Relaxed crystal structures

NaSnAs (R3m), relaxed in HSE06+D3:
{"group": "R3m", "cell": {"a": 3.926, "c": 17.515}, "sites": [["As", "3a", 0, 0, 0], ["Sn", "3a", 0, 0, 0.7456], ["Na", "3a", 0, 0, 0.2203]]}

AuSiAs (R3m), relaxed in HSE06+D3:
{"group": "R3m", "cell": {"a": 3.577, "c": 17.607}, "sites": [["Au", "3a", 0, 0, 0], ["Si", "3a", 0, 0, 0.1313], ["As", "3a", 0, 0, 0.8603]]}

AsTeI (R3m), relaxed in HSE06+D3:
{"group": "R3m", "cell": {"a": 3.956, "c": 19.849}, "sites": [["As", "3a", 0, 0, 0], ["Te", "3a", 0, 0, 0.2554], ["I", "3a", 0, 0, 0.764]]}

Te2Se (R3m), relaxed in HSE06+D3:
{"group": "R3m", "cell": {"a": 3.976, "c": 18.76}, "sites": [["Te", "3a", 0, 0, 0], ["Te", "3a", 0, 0, 0.234], ["Se", "3a", 0, 0, 0.7522]]}

PTeI (R3m), relaxed in HSE06+D3:
{"group": "R3m", "cell": {"a": 3.84, "c": 19.538}, "sites": [["P", "3a", 0, 0, 0], ["Te", "3a", 0, 0, 0.258], ["I", "3a", 0, 0, 0.7622]]}

AsTeBr (R3m), relaxed in HSE06+D3:
{"group": "R3m", "cell": {"a": 3.867, "c": 18.993}, "sites": [["As", "3a", 0, 0, 0], ["Te", "3a", 0, 0, 0.25], ["Br", "3a", 0, 0, 0.7595]]}

PtTeSe (R3m), relaxed in r2SCAN+rVV10:
{"group": "R3m", "cell": {"a": 3.839, "c": 17.481}, "sites": [["Pt", "3a", 0, 0, 0], ["Te", "3a", 0, 0, 0.2519], ["Se", "3a", 0, 0, 0.7413]]}

RhTeI (R3m), relaxed in HSE06+D3:
{"group": "R3m", "cell": {"a": 3.817, "c": 18.41}, "sites": [["Rh", "3a", 0, 0, 0], ["Te", "3a", 0, 0, 0.2584], ["I", "3a", 0, 0, 0.7514]]}
